Relaxed structures from a DFT study of Ti substituting for Si at the coincidence interface of C54 TiSi2(001) with Si-terminated 3C-SiC(111)

They can include metastable forms and reference structures, such as a clean host or a free molecule. Learned potentials proposed many of the starting structures, and made any amorphous part.

A periodic cell (Si63Ti33), relaxed in r2SCAN:
96
Lattice="9.5577 0 0 4.7789 8.228 8.5215 4.7789 -8.228 8.5215" pbc="T T T"
Ti 2.379 -0.001 0.001
Si 3.583 -0.712 2.13
Si 8.358 -0.704 2.11
Si 1.19 0.738 2.123
Si 5.97 0.731 2.13
Ti 3.58 2.064 2.142
Si 4.79 -2.778 4.241
Si 9.561 -2.74 4.201
Si 7.172 -1.331 4.235
Ti 9.555 0.016 4.248
Si 11.914 -1.402 4.279
Ti 4.772 0.003 4.261
Si 7.171 1.341 4.26
Si 11.944 1.333 4.258
Si 4.773 2.777 4.272
Si 9.552 2.784 4.258
Ti 7.173 4.123 4.274
Ti 11.94 4.117 4.269
Ti 5.972 -6.153 6.388
Si 8.39 -4.818 6.425
Si 13.116 -4.819 6.351
Ti 10.757 -3.492 6.391
Si 5.973 -3.399 6.39
Ti 3.62 -2.047 6.404
Ti 8.325 -2.048 6.373
Si 10.75 -0.751 6.389
Si 5.974 -0.734 6.389
Si 8.368 0.715 6.391
Si 13.135 0.715 6.389
Ti 10.751 2.034 6.388
Ti 5.972 2.052 6.388
Si 8.366 3.396 6.389
Si 13.137 3.395 6.389
Si 5.972 4.835 6.39
Si 10.751 4.829 6.39
Ti 8.363 6.168 6.39
Ti 13.138 6.168 6.387
Ti 11.94 -8.201 8.51
Si 4.776 -6.894 8.515
Si 9.539 -6.904 8.54
Si 7.158 -5.449 8.529
Si 11.894 -5.386 8.488
Ti 14.327 -4.113 8.525
Si 7.155 -2.778 8.536
Si 9.587 -1.404 8.5
Si 14.33 -1.331 8.544
Ti 7.172 0.002 8.519
Ti 11.948 0.016 8.531
Si 9.557 1.335 8.519
Si 14.332 1.341 8.517
Si 7.17 2.777 8.507
Si 11.948 2.783 8.521
Ti 4.772 4.123 8.506
Ti 9.563 4.117 8.511
Si 7.168 5.447 8.503
Si 11.941 5.457 8.51
Si 9.551 6.896 8.515
Si 14.327 6.905 8.506
Ti 9.517 -4.116 8.616
Si 11.943 -2.738 8.579
Ti 13.129 -6.153 10.633
Si 8.364 -0.711 10.648
Si 5.973 0.731 10.649
Ti 8.364 2.064 10.635
Si 5.966 3.408 10.615
Si 10.759 3.405 10.642
Si 8.378 4.859 10.612
Si 13.147 4.85 10.643
Ti 5.98 6.192 10.61
Ti 10.757 6.181 10.635
Si 10.759 -4.821 10.684
Si 15.523 -4.823 10.656
Si 8.344 -3.368 10.688
Si 13.133 -3.378 10.658
Ti 10.743 -2.035 10.689
Ti 15.523 -2.047 10.662
Si 13.146 -0.704 10.668
Si 10.753 0.738 10.655
Ti 13.152 2.076 10.664
Ti 7.207 4.111 12.685
Si 9.556 -2.781 12.796
Si 14.341 -2.771 12.789
Si 7.171 -1.333 12.785
Si 11.953 -1.324 12.795
Ti 9.566 -0.001 12.778
Ti 14.341 0.028 12.792
Si 7.186 1.324 12.759
Si 11.947 1.334 12.783
Si 9.565 2.778 12.769
Si 14.385 2.842 12.811
Ti 11.955 4.114 12.777
Si 10.751 -0.716 14.91
Si 15.531 -0.745 14.91
Si 8.374 0.733 14.902
Si 13.128 0.733 14.92
Ti 15.53 1.963 14.908

A periodic cell (C28Si69Ti22), relaxed in r2SCAN with the first 23 atoms held:
119
Lattice="7.1153 4.1324 0 -7.1577 4.1324 0 -0.29 -1.2874 25.1803" pbc="T T T"
Si -1.06 2.913 21.237
Si 0.956 5.28 21.221
Si -0.024 -0.039 21.256
Si 2.013 2.316 21.264
Si -4.133 3.515 21.3
Si 4.022 4.667 21.301
Si -2.12 5.855 21.264
C 3.356 1.147 21.791
C 0.277 1.771 21.862
C -2.76 2.281 21.937
C -5.852 2.922 21.937
C 5.426 3.492 21.93
C 2.333 4.121 21.936
C -0.731 4.649 21.858
Ti -1.344 1.059 23.666
Si -1.376 4.418 23.725
Si 1.046 -0.406 23.824
Si 0.933 2.021 23.757
Si 5.71 2.688 23.832
Si -3.173 2.805 23.844
Si 2.775 3.618 23.831
Ti 0.907 5.341 23.764
Ti 3.352 1.139 23.972
Ti 0.108 4.55 0.62
Si -2.28 3.051 0.744
Ti -4.569 4.515 0.736
Ti 4.784 4.56 0.733
Si 2.523 6.015 0.745
Si 0.155 1.805 0.768
Si 0.045 7.284 0.798
Si 2.43 3.119 0.89
Si -2.233 5.969 0.884
Ti 0.167 0.425 2.913
Si -2.162 1.8 2.906
Si 2.559 1.785 2.911
Si -4.66 3.17 2.912
Si 0.107 3.176 2.857
Si 4.888 3.193 2.916
Ti -2.233 4.522 2.901
Ti 2.515 4.586 2.908
Si 0.176 5.934 2.86
Si -1.023 1.138 5.029
Ti -3.377 2.547 5.024
Ti 1.368 2.538 5.013
Si -5.732 3.929 5.037
Si 3.764 3.929 5.027
Si -0.966 3.959 5.017
Si -3.417 5.28 5.033
Si 1.329 5.278 5.039
Ti -1.014 6.672 5.015
Ti -0.968 2.561 7.118
Si 1.434 3.93 7.127
Si 6.194 3.944 7.148
Si 3.758 5.288 7.135
Si 1.392 1.147 7.156
Ti 3.791 2.553 7.16
Si -3.331 3.961 7.157
Si -1.054 5.305 7.151
Ti 1.371 6.684 7.178
Si 0.272 1.957 9.216
Ti 0.276 4.735 9.207
Ti 5.008 4.671 9.247
Si -2.129 3.246 9.26
Si 2.625 3.301 9.301
Ti -4.51 4.652 9.335
Si 2.716 6.06 9.259
Si -2.119 6.135 9.365
Si 0.141 7.446 9.378
Si 0.329 3.351 11.222
Ti 0.553 0.752 11.397
Si -2.128 1.865 11.409
Si 2.957 2.057 11.419
Ti -2.016 4.57 11.379
Ti 2.619 4.682 11.427
Si -4.367 3.204 11.465
Si 0.34 6.005 11.468
Ti 5.314 3.348 11.804
Si -0.041 -0.144 13.743
Si 2.007 2.212 13.696
Si -1.147 2.867 13.675
Si 3.996 4.687 13.737
Si -4.184 3.448 13.794
Si 0.896 5.25 13.75
Si -2.181 5.72 13.753
C 0.258 1.681 14.283
C 5.332 3.418 14.291
C 2.281 4.033 14.286
C -2.802 2.282 14.42
C -5.864 2.84 14.444
C -0.769 4.609 14.384
C -3.854 5.201 14.452
Si 0.276 1.687 16.219
Si 5.352 3.45 16.218
Si 2.296 4.052 16.223
Si -2.789 2.283 16.276
Si -5.854 2.862 16.291
Si -0.772 4.63 16.264
Si -3.834 5.227 16.295
C -1.419 1.088 16.846
C 1.626 0.511 16.89
C -4.484 1.677 16.883
C 3.662 2.884 16.859
C 0.603 3.458 16.85
C -2.464 4.052 16.9
C -0.446 6.413 16.867
Si -1.411 1.107 18.746
Si 0.61 3.468 18.742
Si 1.648 0.531 18.772
Si -4.465 1.698 18.765
Si 3.677 2.894 18.757
Si -2.457 4.069 18.773
Si -0.434 6.437 18.751
C -0.047 -0.057 19.376
C 1.972 2.319 19.368
C -1.095 2.881 19.358
C -4.15 3.461 19.393
C 4.017 4.654 19.4
C 0.943 5.251 19.361
C -2.111 5.851 19.372

A periodic cell (C28Si69Ti22), relaxed in r2SCAN with the first 23 atoms held:
119
Lattice="7.1153 4.1324 0 -7.1577 4.1324 0 -0.29 -1.2874 25.1803" pbc="T T T"
Si -1.06 2.913 21.237
Si 0.956 5.28 21.221
Si -0.024 -0.039 21.256
Si 2.013 2.316 21.264
Si -4.133 3.515 21.3
Si 4.022 4.667 21.301
Si -2.12 5.855 21.264
C 3.356 1.147 21.791
C 0.277 1.771 21.862
C -2.76 2.281 21.937
C -5.852 2.922 21.937
C 5.426 3.492 21.93
C 2.333 4.121 21.936
C -0.731 4.649 21.858
Ti -1.344 1.059 23.666
Si -1.376 4.418 23.725
Si 1.046 -0.406 23.824
Si 0.933 2.021 23.757
Si 5.71 2.688 23.832
Si -3.173 2.805 23.844
Si 2.775 3.618 23.831
Ti 0.907 5.341 23.764
Ti 3.352 1.139 23.972
Ti 0.036 4.481 0.625
Si -2.351 2.987 0.737
Ti -4.631 4.458 0.745
Ti 4.723 4.5 0.734
Si 0.096 1.742 0.781
Si 2.456 5.957 0.761
Si -0.018 7.224 0.799
Si 2.369 3.063 0.89
Si -2.294 5.911 0.894
Ti 0.03 0.345 2.928
Si -2.31 1.726 2.91
Si 2.409 1.719 2.925
Si -4.821 3.098 2.921
Si -0.03 3.096 2.859
Si 4.746 3.115 2.922
Ti -2.384 4.448 2.903
Ti 2.37 4.515 2.919
Si 0.03 5.864 2.881
Si -1.216 0.999 5.021
Ti -3.575 2.408 5.025
Ti 1.171 2.403 5.043
Si -1.165 3.811 5.002
Si 3.577 3.789 5.038
Si -3.621 5.161 5.039
Ti -1.205 6.547 5.048
Si -5.913 3.832 5.102
Si 1.135 5.149 5.057
Ti -1.229 2.415 7.08
Si -1.282 5.103 7.135
Si 3.443 5.144 7.113
Ti 3.557 2.399 7.193
Si -3.609 3.797 7.161
Si 1.137 3.78 7.174
Si 5.927 3.877 7.208
Ti 1.085 6.531 7.231
Si 1.093 1.057 7.281
Si -2.498 2.939 9.163
Ti 4.412 4.234 9.243
Ti -0.048 4.484 9.316
Si -2.349 5.764 9.312
Si 2.332 5.81 9.327
Si 2.01 2.844 9.357
Ti -4.721 4.377 9.417
Si -0.219 7.171 9.413
Ti -0.371 1.488 9.563
Si 3.261 1.976 11.277
Si 0.772 0.291 11.449
Si -2.387 1.512 11.362
Ti -2.123 4.189 11.353
Si -4.377 2.908 11.518
Si 0.218 3.048 11.499
Si 0.231 5.646 11.548
Ti 2.451 4.365 11.622
Ti 5.497 3.21 11.66
Si 2.07 2.299 13.628
Si 0.116 -0.033 13.732
Si -0.98 2.949 13.719
Si 4.156 4.726 13.688
Si -2.049 5.738 13.705
Si -4.064 3.474 13.773
Si 0.981 5.314 13.8
C 5.481 3.458 14.236
C 2.409 4.106 14.243
C 0.371 1.739 14.346
C -2.672 2.325 14.386
C -5.758 2.909 14.434
C -0.664 4.669 14.446
C -3.762 5.26 14.374
Si 0.352 1.728 16.242
Si 5.443 3.482 16.195
Si 2.379 4.09 16.2
Si -2.709 2.314 16.258
Si -5.78 2.909 16.289
Si -0.696 4.676 16.292
Si -3.765 5.268 16.251
C -1.352 1.119 16.842
C 3.737 2.916 16.827
C 1.704 0.549 16.888
C -4.414 1.712 16.863
C 0.683 3.499 16.856
C -2.404 4.088 16.883
C -0.37 6.455 16.876
Si -1.373 1.126 18.743
Si 3.719 2.913 18.743
Si 0.656 3.492 18.744
Si 1.694 0.552 18.772
Si -4.423 1.717 18.758
Si -2.422 4.089 18.764
Si -0.392 6.463 18.755
C -1.061 2.9 19.349
C -0.01 -0.036 19.375
C 2.011 2.337 19.364
C -4.115 3.476 19.39
C 4.05 4.67 19.393
C 0.98 5.271 19.36
C -2.077 5.869 19.366

A periodic cell (C28Si69Ti22), relaxed in r2SCAN with the first 23 atoms held:
119
Lattice="7.1153 4.1324 0 -7.1577 4.1324 0 -0.29 -1.2874 25.1803" pbc="T T T"
Si -1.06 2.913 21.237
Si 0.956 5.28 21.221
Si -0.024 -0.039 21.256
Si 2.013 2.316 21.264
Si -4.133 3.515 21.3
Si 4.022 4.667 21.301
Si -2.12 5.855 21.264
C 3.356 1.147 21.791
C 0.277 1.771 21.862
C -2.76 2.281 21.937
C -5.852 2.922 21.937
C 5.426 3.492 21.93
C 2.333 4.121 21.936
C -0.731 4.649 21.858
Ti -1.344 1.059 23.666
Si -1.376 4.418 23.725
Si 1.046 -0.406 23.824
Si 0.933 2.021 23.757
Si 5.71 2.688 23.832
Si -3.173 2.805 23.844
Si 2.775 3.618 23.831
Ti 0.907 5.341 23.764
Ti 3.352 1.139 23.972
Ti 0.026 4.462 0.613
Si -2.356 2.976 0.73
Ti -4.639 4.443 0.74
Ti 4.714 4.486 0.727
Si 0.089 1.728 0.77
Si 2.446 5.937 0.756
Si -0.023 7.206 0.786
Si 2.361 3.046 0.884
Si -2.303 5.896 0.888
Si -0.041 3.077 2.844
Ti 0.015 0.326 2.901
Si -2.324 1.708 2.901
Si 2.4 1.694 2.916
Si -4.82 3.078 2.908
Si 4.731 3.105 2.909
Ti -2.39 4.43 2.894
Ti 2.36 4.492 2.911
Si 0.026 5.837 2.857
Si -1.235 0.971 4.991
Ti -3.589 2.384 5.019
Ti 1.159 2.373 5.014
Si -5.936 3.767 5.045
Si -1.176 3.786 4.998
Si 3.556 3.755 5.032
Si -3.631 5.122 5.038
Si 1.114 5.118 5.037
Ti -1.224 6.494 5
Ti -1.246 2.379 7.073
Si 1.125 3.744 7.15
Si 5.913 3.781 7.093
Si -1.306 5.092 7.136
Si 3.44 5.123 7.112
Si 1.086 0.978 7.182
Ti 3.51 2.376 7.193
Si -3.629 3.771 7.173
Ti 1.071 6.497 7.207
Si -0.175 1.597 9.222
Si -2.446 2.974 9.205
Ti 4.585 4.346 9.179
Ti -0.076 4.372 9.285
Si -2.371 5.822 9.323
Si 2.339 5.785 9.303
Si -0.215 7.308 9.321
Si 2.16 3.015 9.355
Ti -4.834 4.423 9.391
Si -2.157 1.615 11.253
Si 3.147 1.94 11.32
Si -6.402 3.969 11.396
Ti -2.149 4.279 11.378
Ti 0.445 2.416 11.53
Si -4.302 2.874 11.478
Ti 2.612 4.422 11.545
Si 0.22 5.325 11.6
Ti 5.451 3.122 11.689
Si 0.111 -0.053 13.725
Si 2.108 2.347 13.686
Si -1.049 3.024 13.714
Si 4.143 4.735 13.71
Si -2.035 5.745 13.744
Si -4.06 3.49 13.758
Si 0.995 5.301 13.818
C 5.482 3.478 14.25
C 0.358 1.766 14.255
C 2.42 4.121 14.315
C -2.686 2.338 14.4
C -5.75 2.915 14.434
C -3.758 5.272 14.396
C -0.661 4.695 14.503
Si 0.345 1.751 16.21
Si 5.447 3.493 16.206
Si 2.387 4.106 16.236
Si -2.713 2.329 16.265
Si -5.777 2.92 16.291
Si -0.694 4.692 16.325
Si -3.762 5.279 16.267
C -1.348 1.135 16.834
C 3.745 2.926 16.847
C 1.695 0.569 16.875
C -4.412 1.73 16.883
C 0.684 3.505 16.863
C -2.406 4.098 16.899
C -0.366 6.472 16.892
Si -1.37 1.135 18.742
Si 0.656 3.493 18.749
Si 1.689 0.564 18.767
Si -4.423 1.728 18.766
Si 3.724 2.919 18.753
Si -2.424 4.096 18.773
Si -0.389 6.473 18.764
C -0.009 -0.027 19.378
C 2.013 2.342 19.368
C -1.062 2.906 19.353
C -4.12 3.486 19.392
C 4.053 4.677 19.395
C 0.981 5.275 19.363
C -2.074 5.875 19.373

A periodic cell (C28Si69Ti22), relaxed in r2SCAN with the first 23 atoms held:
119
Lattice="7.1153 4.1324 0 -7.1577 4.1324 0 -0.29 -1.2874 25.1803" pbc="T T T"
Si -1.06 2.913 21.237
Si 0.956 5.28 21.221
Si -0.024 -0.039 21.256
Si 2.013 2.316 21.264
Si -4.133 3.515 21.3
Si 4.022 4.667 21.301
Si -2.12 5.855 21.264
C 3.356 1.147 21.791
C 0.277 1.771 21.862
C -2.76 2.281 21.937
C -5.852 2.922 21.937
C 5.426 3.492 21.93
C 2.333 4.121 21.936
C -0.731 4.649 21.858
Ti -1.344 1.059 23.666
Si -1.376 4.418 23.725
Si 1.046 -0.406 23.824
Si 0.933 2.021 23.757
Si 5.71 2.688 23.832
Si -3.173 2.805 23.844
Si 2.775 3.618 23.831
Ti 0.907 5.341 23.764
Ti 3.352 1.139 23.972
Ti 0.027 4.462 0.619
Si -2.357 2.974 0.737
Ti -4.639 4.442 0.745
Ti 4.717 4.484 0.738
Si 0.093 1.728 0.777
Si 2.444 5.934 0.761
Si -0.024 7.207 0.796
Si 2.362 3.047 0.887
Si -2.3 5.898 0.896
Ti 0.018 0.326 2.918
Si -2.316 1.708 2.921
Si 2.408 1.692 2.92
Si -4.8 3.07 2.916
Si -0.046 3.076 2.853
Si 4.73 3.102 2.928
Ti -2.382 4.428 2.906
Ti 2.364 4.488 2.921
Si 0.026 5.837 2.869
Si -1.228 0.962 5.028
Ti 1.164 2.375 5.011
Si -5.934 3.734 5.037
Si -1.165 3.795 5.027
Si -3.621 5.121 5.044
Si 1.108 5.112 5.05
Ti -1.225 6.497 5.028
Ti -3.577 2.375 5.051
Si 3.56 3.769 5.063
Si 1.136 0.933 7.108
Ti -1.266 2.377 7.106
Si 1.193 3.765 7.139
Ti 3.522 2.377 7.201
Si -3.634 3.777 7.178
Si 5.93 3.762 7.16
Si -1.333 5.118 7.183
Si 3.461 5.111 7.195
Ti 1.103 6.482 7.231
Si 0.075 1.829 9.059
Si -2.476 3.033 9.234
Ti -4.894 4.419 9.344
Ti -0.065 4.373 9.256
Ti 4.74 4.434 9.292
Si 2.282 3.016 9.392
Si -2.465 5.887 9.416
Si 2.3 5.833 9.466
Si -0.123 7.068 9.476
Si 0.001 0.683 11.054
Si -3.051 1.779 11.287
Si -0.107 3.051 11.435
Ti -2.45 4.289 11.434
Si 2.79 1.756 11.457
Si -0.125 5.486 11.485
Ti 5.217 3.192 11.728
Ti 2.235 4.235 11.689
Ti -5.427 3.091 11.846
Si 0.038 0.004 13.688
Si 2.066 2.274 13.729
Si -0.996 2.979 13.717
Si 4.067 4.741 13.683
Si -2.087 5.756 13.749
Si -3.919 3.587 13.77
Si 0.974 5.307 13.763
C 5.435 3.489 14.235
C 0.344 1.749 14.338
C -5.727 2.958 14.281
C 2.363 4.1 14.281
C -2.66 2.327 14.401
C -0.672 4.706 14.442
C -3.75 5.312 14.499
Si 0.338 1.736 16.24
Si -5.765 2.94 16.214
Si 5.425 3.506 16.194
Si 2.36 4.101 16.218
Si -2.705 2.325 16.267
Si -0.694 4.696 16.29
Si -3.757 5.294 16.321
C -4.424 1.736 16.84
C -0.358 6.482 16.837
C 1.695 0.558 16.881
C -1.356 1.13 16.853
C 3.732 2.947 16.861
C 0.67 3.506 16.86
C -2.395 4.099 16.901
Si -1.376 1.133 18.749
Si -4.431 1.733 18.748
Si 0.651 3.496 18.746
Si -0.384 6.477 18.738
Si 1.687 0.554 18.77
Si 3.718 2.93 18.758
Si -2.416 4.095 18.774
C -0.012 -0.03 19.376
C 2.009 2.341 19.364
C -1.061 2.904 19.356
C -4.117 3.485 19.387
C 4.045 4.685 19.395
C 0.978 5.279 19.354
C -2.071 5.88 19.361

A periodic cell (C28Si69Ti22), relaxed in r2SCAN with the first 23 atoms held:
119
Lattice="7.1153 4.1324 0 -7.1577 4.1324 0 -0.29 -1.2874 25.1803" pbc="T T T"
Si -1.06 2.913 21.237
Si 0.956 5.28 21.221
Si -0.024 -0.039 21.256
Si 2.013 2.316 21.264
Si -4.133 3.515 21.3
Si 4.022 4.667 21.301
Si -2.12 5.855 21.264
C 3.356 1.147 21.791
C 0.277 1.771 21.862
C -2.76 2.281 21.937
C -5.852 2.922 21.937
C 5.426 3.492 21.93
C 2.333 4.121 21.936
C -0.731 4.649 21.858
Ti -1.344 1.059 23.666
Si -1.376 4.418 23.725
Si 1.046 -0.406 23.824
Si 0.933 2.021 23.757
Si 5.71 2.688 23.832
Si -3.173 2.805 23.844
Si 2.775 3.618 23.831
Ti 0.907 5.341 23.764
Ti 3.352 1.139 23.972
Ti 0.073 4.48 0.618
Si -2.31 2.988 0.739
Ti -4.597 4.453 0.734
Ti 4.754 4.496 0.734
Si 2.492 5.956 0.749
Si 0.132 1.74 0.77
Si 0.022 7.217 0.795
Si 2.405 3.053 0.886
Si -2.26 5.902 0.885
Ti 0.14 0.341 2.908
Si -2.175 1.715 2.91
Si 2.53 1.702 2.913
Si -4.673 3.085 2.904
Si 0.084 3.083 2.86
Si 4.867 3.107 2.914
Ti -2.252 4.437 2.9
Ti 2.504 4.497 2.901
Si 0.155 5.843 2.852
Ti -3.423 2.396 5.022
Ti 1.312 2.374 5.027
Si -5.792 3.774 5.009
Si -1.02 3.814 5.027
Si 3.721 3.758 5.03
Si -3.464 5.142 5.038
Si 1.28 5.114 5.004
Ti -1.063 6.511 5.009
Si -1.077 0.948 5.051
Ti -1.005 2.399 7.105
Si -3.36 3.796 7.144
Si 1.39 3.798 7.122
Si 3.728 5.121 7.123
Ti 1.362 6.487 7.099
Si 1.37 0.9 7.176
Ti 3.736 2.388 7.197
Si 6.207 3.701 7.203
Si -1.045 5.182 7.2
Si 0.27 1.743 9.155
Si -2.21 3.028 9.228
Si 2.573 5.785 9.231
Si 2.47 3.105 9.339
Ti 0.158 4.372 9.296
Ti 4.927 4.499 9.252
Ti -4.429 4.589 9.363
Si -2.014 6.036 9.444
Ti 0.383 7.268 9.553
Si 0.181 0.698 11.349
Si -2.531 1.689 11.355
Si 3.1 2.059 11.436
Ti -2.295 4.339 11.386
Si -4.544 3.044 11.46
Si 0.045 3.1 11.473
Si -0.046 5.665 11.521
Ti 2.333 4.466 11.613
Ti 5.317 3.349 11.866
Si -0.035 0.011 13.745
Si 1.988 2.351 13.668
Si -1.074 2.994 13.722
Si 4.013 4.78 13.726
Si -4.189 3.524 13.763
Si 0.862 5.36 13.768
Si -2.162 5.774 13.763
C 0.278 1.78 14.347
C 5.343 3.503 14.273
C 2.286 4.157 14.275
C -2.778 2.38 14.382
C -5.877 2.958 14.417
C -3.864 5.289 14.416
C -0.762 4.708 14.459
Si 0.283 1.759 16.245
Si 5.359 3.516 16.21
Si 2.298 4.126 16.215
Si -2.784 2.352 16.261
Si -5.858 2.944 16.283
Si -0.765 4.703 16.303
Si -3.837 5.293 16.279
C -1.421 1.152 16.843
C 3.663 2.946 16.843
C 1.632 0.575 16.897
C -4.484 1.748 16.864
C 0.614 3.525 16.868
C -2.468 4.115 16.898
C -0.441 6.485 16.878
Si -1.414 1.145 18.745
Si 1.652 0.567 18.777
Si -4.464 1.738 18.758
Si 3.678 2.93 18.751
Si 0.616 3.507 18.751
Si -2.46 4.105 18.774
Si -0.431 6.48 18.757
C -0.046 -0.021 19.378
C 1.976 2.35 19.37
C -1.095 2.914 19.355
C -4.15 3.491 19.394
C 4.015 4.686 19.393
C 0.946 5.286 19.362
C -2.11 5.884 19.369

A periodic cell (C28Si69Ti22), relaxed in r2SCAN with the first 23 atoms held:
119
Lattice="7.1153 4.1324 0 -7.1577 4.1324 0 -0.29 -1.2874 25.1803" pbc="T T T"
Si -1.06 2.913 21.237
Si 0.956 5.28 21.221
Si -0.024 -0.039 21.256
Si 2.013 2.316 21.264
Si -4.133 3.515 21.3
Si 4.022 4.667 21.301
Si -2.12 5.855 21.264
C 3.356 1.147 21.791
C 0.277 1.771 21.862
C -2.76 2.281 21.937
C -5.852 2.922 21.937
C 5.426 3.492 21.93
C 2.333 4.121 21.936
C -0.731 4.649 21.858
Ti -1.344 1.059 23.666
Si -1.376 4.418 23.725
Si 1.046 -0.406 23.824
Si 0.933 2.021 23.757
Si 5.71 2.688 23.832
Si -3.173 2.805 23.844
Si 2.775 3.618 23.831
Ti 0.907 5.341 23.764
Ti 3.352 1.139 23.972
Ti 0.067 4.512 0.614
Si -2.317 3.021 0.738
Ti -4.601 4.489 0.738
Ti 4.748 4.529 0.727
Si 2.481 5.982 0.747
Si 0.123 1.776 0.766
Si 0.012 7.249 0.789
Si 2.396 3.091 0.887
Si -2.265 5.941 0.887
Ti 0.077 0.386 2.897
Si -2.245 1.764 2.9
Si 2.467 1.755 2.924
Si -4.742 3.132 2.896
Si 0.028 3.131 2.851
Si 4.788 3.16 2.913
Ti -2.321 4.488 2.9
Ti 2.434 4.546 2.908
Si 0.09 5.894 2.854
Si -1.138 1.068 5.008
Ti -3.49 2.48 5.011
Ti 1.259 2.49 5.037
Si -5.846 3.852 4.993
Si -1.074 3.886 5.008
Si -3.525 5.222 5.047
Si 1.218 5.202 5.03
Ti -1.135 6.591 5.004
Si 3.655 3.882 5.059
Si 1.248 1.024 7.113
Ti -1.097 2.479 7.102
Si 6.063 3.857 7.123
Si -1.215 5.205 7.145
Ti 1.211 6.626 7.121
Ti 3.633 2.481 7.198
Si -3.542 3.843 7.175
Si 1.289 3.947 7.211
Si 3.58 5.28 7.162
Si 0.162 1.783 9.123
Si -2.479 2.958 9.187
Ti 4.824 4.417 9.224
Ti -0.119 4.356 9.327
Si 2.329 3.079 9.44
Ti -4.732 4.522 9.395
Ti 2.273 5.704 9.438
Si -2.316 5.924 9.362
Si -0.046 7.183 9.373
Si 0.405 0.553 11.199
Si -2.624 1.584 11.303
Ti -2.166 4.309 11.338
Si 3.162 1.919 11.401
Si 0.065 2.978 11.471
Si 0.268 5.655 11.495
Si -4.481 3.085 11.551
Ti 5.454 3.199 11.763
Ti 2.378 4.24 11.822
Si 0.03 -0.079 13.722
Si 2.04 2.27 13.689
Si -1.014 2.929 13.724
Si 4.102 4.714 13.72
Si -2.104 5.717 13.737
Si -4.141 3.447 13.805
Si 0.922 5.294 13.805
C 0.328 1.698 14.335
C 5.413 3.438 14.265
C 2.358 4.088 14.275
C -2.713 2.318 14.384
C -5.825 2.889 14.448
C -3.803 5.222 14.408
C -0.708 4.649 14.454
Si 0.322 1.702 16.241
Si 5.404 3.466 16.209
Si 2.345 4.076 16.213
Si -2.738 2.303 16.265
Si -5.821 2.894 16.301
Si -0.726 4.658 16.302
Si -3.793 5.246 16.276
C -1.382 1.104 16.845
C 3.704 2.9 16.841
C 1.673 0.532 16.898
C -4.442 1.701 16.867
C 0.652 3.478 16.858
C -2.429 4.071 16.897
C -0.406 6.438 16.886
Si -1.391 1.117 18.747
Si 0.638 3.479 18.746
Si 1.675 0.542 18.779
Si -4.44 1.71 18.76
Si 3.7 2.903 18.751
Si -2.438 4.079 18.774
Si -0.411 6.452 18.762
C -0.026 -0.044 19.378
C 1.995 2.328 19.368
C -1.075 2.891 19.353
C -4.13 3.468 19.394
C 4.035 4.662 19.394
C 0.965 5.262 19.36
C -2.093 5.861 19.37

A slab (C28Si69Ti22, net moment 1 μB), relaxed in r2SCAN with the first 23 atoms held:
119
Lattice="7.1153 4.1324 0 -7.1577 4.1324 0 0 0 36.32" pbc="T T F"
Si 2.013 2.316 14.02
Si -1.06 2.913 13.993
Si 0.956 5.28 13.977
Si -2.12 5.855 14.02
Si -0.066 8.226 14.012
Si -4.133 3.515 14.056
Si 4.022 4.667 14.057
C -3.802 5.279 14.547
C 0.277 1.771 14.618
C -0.731 4.649 14.614
C -2.76 2.281 14.693
C 5.426 3.492 14.686
C 2.333 4.121 14.692
C 1.263 7.054 14.693
Ti -1.344 1.059 16.422
Si 0.933 2.021 16.514
Si -1.376 4.418 16.481
Ti 0.907 5.341 16.52
Si -3.173 2.805 16.6
Si 2.775 3.618 16.587
Si -6.112 3.726 16.58
Si -1.448 6.82 16.588
Ti -3.806 5.271 16.728
Si 2.006 2.319 6.502
Si -1.057 2.916 6.505
Si -4.112 3.499 6.5
Si 4.035 4.677 6.502
Si 0.969 5.273 6.504
Si -2.089 5.854 6.5
Si -0.063 8.227 6.504
C 0.304 1.733 7.104
C -2.753 2.316 7.103
C 5.397 3.494 7.098
C 2.332 4.092 7.1
C -0.728 4.682 7.111
C -3.79 5.272 7.102
C 1.302 7.046 7.101
Si 0.304 1.729 9.001
Si -2.756 2.318 8.999
Si 5.394 3.498 8.995
Si 2.331 4.09 8.998
Si -0.733 4.682 9.003
Si -3.792 5.273 8.999
Si 1.302 7.044 9
C -1.395 1.134 9.617
C 3.695 2.912 9.617
C 0.629 3.503 9.615
C -2.433 4.092 9.619
C -5.487 4.682 9.622
C 2.664 5.857 9.62
C -0.396 6.454 9.615
Si -1.398 1.135 11.507
Si 3.695 2.909 11.511
Si 0.625 3.494 11.501
Si -2.439 4.093 11.512
Si -5.484 4.684 11.516
Si 2.671 5.859 11.512
Si -0.405 6.46 11.501
C 1.986 2.336 12.121
C -1.083 2.905 12.113
C -4.131 3.482 12.143
C 0.964 5.272 12.117
C -2.089 5.87 12.121
C -0.07 8.229 12.126
C 4.029 4.672 12.152
Ti -0.228 3.202 18.56
Si -0.168 0.464 18.72
Si -2.609 1.715 18.68
Ti -4.9 3.178 18.683
Ti 4.455 3.22 18.674
Si 2.185 4.678 18.694
Si -0.289 5.94 18.737
Si 2.1 1.777 18.828
Si -2.56 4.629 18.829
Si -0.249 1.815 20.813
Si -0.186 4.581 20.808
Ti -2.599 3.167 20.85
Ti 2.151 3.234 20.852
Si -4.971 4.569 20.866
Si 4.585 4.579 20.853
Si -2.634 5.97 20.86
Si 2.071 5.952 20.871
Ti -0.239 7.331 20.862
Ti 0.971 1.125 22.993
Si -1.366 2.528 22.971
Si 3.359 2.516 22.967
Si -3.833 3.866 22.985
Si 0.932 3.876 22.986
Si 5.695 3.871 22.968
Ti -1.415 5.252 22.964
Ti 3.342 5.271 22.971
Si 0.998 6.694 23.021
Ti -1.379 1.117 25.086
Si -3.704 2.527 25.12
Si 0.953 2.538 25.109
Si -1.417 3.841 25.111
Si 3.317 3.883 25.055
Ti -3.758 5.258 25.092
Ti 0.955 5.282 25.128
Si -1.381 6.679 25.074
Si -6.271 3.94 25.333
Si 1.992 1.663 27.147
Si -2.529 1.695 27.221
Ti 4.37 3.041 27.158
Si -2.484 4.564 27.241
Si 2.18 4.562 27.197
Si -0.256 6.117 27.209
Ti -4.838 3.136 27.348
Ti -0.188 3.291 27.335
Ti -0.289 0.526 28.035
Si -3.963 4.908 29.17
Ti -2.252 3.012 29.346
Ti 2.282 3.1 29.263
Si 2.6 5.65 29.336
Ti -1.72 6.099 29.352
Si 0.66 6.962 29.435
Si 4.64 4.384 29.487
Si 0.108 4.465 29.755
Si 0.034 2.187 30.017
